Relaxed surfaces of Al2Si11P24Be11 (P1)

Miller indices refer to the conventional cell with roughly a = 6.3 Å, b = 6.3 Å, c = 22.0 Å, alpha = 90.0°, beta = 90.0°, gamma = 109.3°. A slab's termination, or an adsorbate's site, needn't be the most stable one. Unless it was free, the lattice is the bulk crystal's, which may come from another functional.

A (001) slab (2 Al, 11 Be, 24 P and 11 Si atoms), relaxed in r2SCAN with the first 24 atoms held:
48
Lattice="6.2945 0 0 2.0782 5.9409 0 0 0 34.0812" pbc="T T F"
P 6.319 2.321 12.518
Si 4.144 2.943 12.523
Al 8.349 5.922 12.504
P 4.281 5.2 12.57
Be 3.116 0.006 14.413
P 3.166 2.192 14.427
Si 1.032 2.937 14.439
P 7.246 5.197 14.462
Be 4.171 2.966 16.217
P 4.195 5.157 16.17
P 6.242 2.253 16.279
Si 2.083 5.939 16.28
Si 3.141 0 18.044
P 3.11 2.26 17.975
Be 1.039 2.961 18.042
P 7.339 5.147 18.099
P 6.31 2.188 19.781
Si 4.187 2.967 19.847
Be 6.291 0.003 19.86
P 4.144 5.231 19.884
Si 1.04 2.972 21.645
P 7.302 5.234 21.599
P 3.162 2.188 21.688
Be 5.232 5.94 21.66
P 3.411 2.265 6.846
P 7.404 5.375 6.855
Be 3.451 0.286 7.419
Al 1.425 3.141 7.382
Si 6.307 0.064 8.696
Be 4.195 2.938 8.727
P 4.206 5.156 8.785
P 6.243 2.272 8.976
Si 3.138 0.011 10.614
P 3.119 2.276 10.64
P 7.322 5.132 10.583
Be 1.041 2.955 10.673
Be 4.189 2.986 23.445
P 4.225 5.171 23.408
Si 2.097 5.939 23.445
P 6.265 2.263 23.505
P 3.074 2.264 25.227
Si 3.158 0.007 25.293
Be 7.29 2.965 25.333
P 7.355 5.148 25.291
Si 4.564 3.111 26.631
Be 0.248 0.213 26.662
P 4.241 5.249 27.166
P 6.414 2.24 27.256

A (001) slab (2 Al, 11 Be, 24 P and 11 Si atoms), relaxed in r2SCAN with the first 24 atoms held:
48
Lattice="6.2945 0 0 2.0782 5.9409 0 0 0 34.064" pbc="T T F"
Si 7.329 2.97 12.434
P 7.296 5.231 12.389
Be 5.227 5.937 12.45
P 3.157 2.185 12.478
P 4.205 5.165 14.201
Si 0.003 0.003 14.254
P 6.251 2.264 14.265
Be 4.184 2.976 14.256
P 3.108 2.273 16.005
Be 1.042 2.969 16.02
Si 3.159 0.014 16.065
P 7.352 5.148 16.087
P 6.32 2.191 17.73
Be 0.014 0.04 17.833
Si 4.237 2.959 17.858
P 4.162 5.235 17.911
P 7.315 5.307 19.602
Be 3.202 0.051 19.65
P 3.251 2.197 19.725
Al 1.072 2.986 19.654
Si 6.3 0.059 21.409
P 4.192 5.161 21.428
Be 4.233 2.959 21.481
P 6.269 2.265 21.625
P 6.323 2.324 6.815
P 4.235 5.233 6.924
Si 0.234 0.292 7.44
Be 4.451 3.121 7.412
Be 7.304 2.919 8.744
Si 3.146 0.004 8.802
P 3.091 2.265 8.788
P 7.325 5.111 8.85
P 6.306 2.193 10.566
Si 4.181 2.982 10.641
Be 2.087 5.936 10.64
P 4.163 5.246 10.685
Si 3.13 0.022 23.239
P 3.129 2.282 23.28
Be 1.068 2.956 23.299
P 7.311 5.132 23.263
P 6.313 2.275 25.14
Si 4.154 2.942 25.179
P 4.26 5.201 25.18
Al 8.3 5.868 25.278
Be 3.433 0.155 26.63
Si 1.304 3.233 26.642
P 3.235 2.256 27.117
P 7.33 5.268 27.347
